Relaxed surfaces of HfTi5N5 (C2/m)

Miller indices refer to the conventional cell with roughly a = 9.6 Å, b = 4.3 Å, c = 6.1 Å, beta = 108.6°. A slab's termination, or an adsorbate's site, needn't be the most stable one. Unless it was free, the lattice is the bulk crystal's, which may come from another functional.

A (010) slab with S added as an adsorbate (Hf4N20STi20), relaxed in r2SCAN with the first 22 atoms held:
45
Lattice="6.0427 0 0 -2.987 9.0904 0 0 0 21.4706" pbc="T T F"
N 1.54 1.538 6.227
N 4.526 1.588 6.189
N 1.528 4.545 6.183
N -1.47 7.503 6.189
N 1.516 7.552 6.227
Hf 0 0 6.299
Ti 3.021 0 6.416
Ti 2.986 2.913 6.402
Ti 0.098 2.986 6.372
Ti 2.958 6.104 6.372
Ti 0.07 6.177 6.402
N 0 0 8.362
Ti 1.514 1.554 8.421
Ti 4.555 1.595 8.433
N -0.01 3.006 8.408
N 3.07 3.025 8.429
Ti -1.494 4.545 8.408
Hf 1.528 4.545 8.438
N -0.015 6.065 8.429
N 3.066 6.084 8.408
Ti -1.499 7.495 8.433
Ti 1.542 7.536 8.421
Hf 0 0 10.533
Ti 3.022 0 10.532
Ti 3.014 2.941 10.534
Ti 0.042 6.149 10.534
N 1.543 1.528 10.577
N 4.501 1.517 10.559
Ti 0.017 2.98 10.557
N 1.528 4.545 10.611
Ti 3.039 6.11 10.557
N -1.445 7.573 10.559
N 1.513 7.562 10.577
Ti -1.493 4.545 12.529
Ti 1.474 1.516 12.647
Ti 4.561 1.589 12.619
Ti -1.504 7.5 12.618
Ti 1.583 7.573 12.647
N -0.01 2.994 12.734
N 3.063 3.014 12.74
Hf 1.529 4.545 12.67
N -0.006 6.075 12.739
N 3.067 6.096 12.734
N -2.986 9.089 12.735
S 0.035 9.089 13.957

A (010) slab with S added as an adsorbate (Hf4N20STi20), relaxed in HSE06+D4 with the first 22 atoms held:
45
Lattice="6.0427 0 0 -2.987 9.0904 0 0 0 21.4706" pbc="T T F"
N 1.54 1.538 6.227
N 4.526 1.588 6.189
N 1.528 4.545 6.183
N -1.47 7.503 6.189
N 1.516 7.552 6.227
Hf 0 0 6.299
Ti 3.021 0 6.416
Ti 2.986 2.913 6.402
Ti 0.098 2.986 6.372
Ti 2.958 6.104 6.372
Ti 0.07 6.177 6.402
N 0 0 8.362
Ti 1.514 1.554 8.421
Ti 4.555 1.595 8.433
N -0.01 3.006 8.408
N 3.07 3.025 8.429
Ti -1.494 4.545 8.408
Hf 1.528 4.545 8.438
N -0.015 6.065 8.429
N 3.066 6.084 8.408
Ti -1.499 7.495 8.433
Ti 1.542 7.536 8.421
Hf 0 0 10.5
Ti 3.022 0 10.502
N 1.551 1.518 10.535
N 4.488 1.503 10.514
Ti 3.011 2.928 10.488
Ti 0.024 2.953 10.523
Ti 3.032 6.137 10.523
Ti 0.045 6.162 10.487
N -1.432 7.587 10.514
N 1.505 7.572 10.535
N 1.528 4.545 10.58
Ti -1.493 4.545 12.419
Ti 4.558 1.604 12.542
Ti -1.501 7.485 12.542
Ti 1.458 1.518 12.579
Hf 1.529 4.545 12.62
Ti 1.599 7.57 12.578
N -0.019 3.004 12.669
N 3.065 3.014 12.671
N -0.008 6.075 12.671
N 3.076 6.085 12.669
N -2.986 9.089 12.696
S 0.035 9.089 13.844

A (010) slab with OH added as an adsorbate (HHf4N20OTi20), relaxed in r2SCAN with the first 22 atoms held:
46
Lattice="6.0427 0 0 -2.987 9.0904 0 0 0 21.4706" pbc="T T F"
N 1.54 1.538 6.227
N 4.526 1.588 6.189
N 1.528 4.545 6.183
N -1.47 7.503 6.189
N 1.516 7.552 6.227
Hf 0 0 6.299
Ti 3.021 0 6.416
Ti 2.986 2.913 6.402
Ti 0.098 2.986 6.372
Ti 2.958 6.104 6.372
Ti 0.07 6.177 6.402
N 0 0 8.362
Ti 1.514 1.554 8.421
Ti 4.555 1.595 8.433
N -0.01 3.006 8.408
N 3.07 3.025 8.429
Ti -1.494 4.545 8.408
Hf 1.528 4.545 8.438
N -0.015 6.065 8.429
N 3.066 6.084 8.408
Ti -1.499 7.495 8.433
Ti 1.542 7.536 8.421
Hf 0 0 10.526
N 4.504 1.534 10.545
Ti 0.039 3.015 10.55
Ti 2.994 2.973 10.547
Ti 0.063 6.116 10.549
Ti 3.018 6.074 10.549
N -1.448 7.556 10.544
Ti 3.021 0 10.559
N 1.535 1.543 10.558
N 1.528 4.545 10.632
N 1.521 7.547 10.558
Ti -1.494 4.544 12.526
Ti 1.43 1.561 12.584
Ti 4.582 1.633 12.554
Ti -1.525 7.457 12.553
Ti 1.626 7.529 12.583
N 3.053 2.948 12.739
N -0.016 3.002 12.696
N 0.004 6.143 12.742
N 3.072 6.088 12.696
N 0 0 12.779
Hf 1.529 4.545 13.014
O 1.541 4.536 14.968
H 1.175 4.786 15.81

A (010) slab with OH added as an adsorbate (HHf4N20OTi20), relaxed in r2SCAN with the first 22 atoms held:
46
Lattice="6.0427 0 0 -2.987 9.0904 0 0 0 21.4706" pbc="T T F"
N 1.54 1.538 6.227
N 4.526 1.588 6.189
N 1.528 4.545 6.183
N -1.47 7.503 6.189
N 1.516 7.552 6.227
Hf 0 0 6.299
Ti 3.021 0 6.416
Ti 2.986 2.913 6.402
Ti 0.098 2.986 6.372
Ti 2.958 6.104 6.372
Ti 0.07 6.177 6.402
N 0 0 8.362
Ti 1.514 1.554 8.421
Ti 4.555 1.595 8.433
N -0.01 3.006 8.408
N 3.07 3.025 8.429
Ti -1.494 4.545 8.408
Hf 1.528 4.545 8.438
N -0.015 6.065 8.429
N 3.066 6.084 8.408
Ti -1.499 7.495 8.433
Ti 1.542 7.536 8.421
Ti -0.004 2.991 10.548
Ti 3.029 2.954 10.546
Ti 0.049 6.146 10.535
Ti 3.023 6.096 10.541
N -1.449 7.568 10.531
Hf 3.049 9.087 10.535
Ti 3.048 0 10.56
N 1.536 1.535 10.559
N 4.504 1.525 10.563
N 1.514 4.543 10.612
N 1.515 7.55 10.579
Ti 4.53 4.487 12.546
Ti -1.547 7.42 12.535
Ti 4.54 1.527 12.649
Ti 1.435 1.583 12.571
N -0.035 2.982 12.733
Hf 1.512 4.563 12.67
N 3.037 6.097 12.726
Ti 1.567 7.626 12.675
N -2.815 9.076 12.748
N 3.027 2.956 12.798
N -0.01 6.123 12.788
O 3.845 0.029 14.027
H 4.397 0.042 14.822

A (010) slab with OH added as an adsorbate (HHf4N20OTi20), relaxed in HSE06+D4 with the first 22 atoms held:
46
Lattice="6.0427 0 0 -2.987 9.0904 0 0 0 21.4706" pbc="T T F"
N 1.54 1.538 6.227
N 4.526 1.588 6.189
N 1.528 4.545 6.183
N -1.47 7.503 6.189
N 1.516 7.552 6.227
Hf 0 0 6.299
Ti 3.021 0 6.416
Ti 2.986 2.913 6.402
Ti 0.098 2.986 6.372
Ti 2.958 6.104 6.372
Ti 0.07 6.177 6.402
N 0 0 8.362
Ti 1.514 1.554 8.421
Ti 4.555 1.595 8.433
N -0.01 3.006 8.408
N 3.07 3.025 8.429
Ti -1.494 4.545 8.408
Hf 1.528 4.545 8.438
N -0.015 6.065 8.429
N 3.066 6.084 8.408
Ti -1.499 7.495 8.433
Ti 1.542 7.536 8.421
N 1.54 1.522 10.526
N 4.492 1.512 10.519
Ti 3.018 2.936 10.498
Ti -0.002 2.962 10.506
Ti 3.015 6.12 10.503
Ti 0.055 6.156 10.493
N -1.439 7.575 10.486
N 1.507 7.552 10.543
Ti 0.066 9.084 10.521
Hf 3.05 9.082 10.505
N 1.506 4.536 10.576
Ti 4.524 4.464 12.433
Ti 1.414 1.584 12.509
Ti -1.548 7.4 12.462
Ti 4.532 1.53 12.578
Hf 1.511 4.562 12.619
Ti 1.58 7.622 12.612
N 3.025 2.943 12.723
N -0.04 2.979 12.663
N -0.006 6.127 12.715
N 3.038 6.092 12.656
N -2.786 9.069 12.701
O 3.892 0.022 13.953
H 4.467 0.035 14.727

A (010) slab with OH added as an adsorbate (HHf4N20OTi20), relaxed in HSE06+D4 with the first 22 atoms held:
46
Lattice="6.0427 0 0 -2.987 9.0904 0 0 0 21.4706" pbc="T T F"
N 1.54 1.538 6.227
N 4.526 1.588 6.189
N 1.528 4.545 6.183
N -1.47 7.503 6.189
N 1.516 7.552 6.227
Hf 0 0 6.299
Ti 3.021 0 6.416
Ti 2.986 2.913 6.402
Ti 0.098 2.986 6.372
Ti 2.958 6.104 6.372
Ti 0.07 6.177 6.402
N 0 0 8.362
Ti 1.514 1.554 8.421
Ti 4.555 1.595 8.433
N -0.01 3.006 8.408
N 3.07 3.025 8.429
Ti -1.494 4.545 8.408
Hf 1.528 4.545 8.438
N -0.015 6.065 8.429
N 3.066 6.084 8.408
Ti -1.499 7.495 8.433
Ti 1.542 7.536 8.421
Hf 0 0 10.497
Ti 3.022 0 10.53
N 1.538 1.537 10.517
N 4.498 1.527 10.5
Ti 0.042 2.993 10.497
Ti 2.991 2.964 10.495
Ti 0.066 6.125 10.498
Ti 3.016 6.098 10.497
N -1.441 7.564 10.501
N 1.519 7.553 10.518
N 1.528 4.546 10.6
Ti -1.493 4.546 12.412
Ti 1.409 1.568 12.511
Ti 4.573 1.656 12.479
Ti -1.517 7.437 12.479
Ti 1.649 7.521 12.511
N -0.019 3.003 12.618
N 3.078 6.088 12.619
N 0.003 0.002 12.738
N 3.052 2.939 12.669
N 0.006 6.154 12.673
Hf 1.53 4.544 12.937
O 1.532 4.539 14.892
H 1.165 4.781 15.734
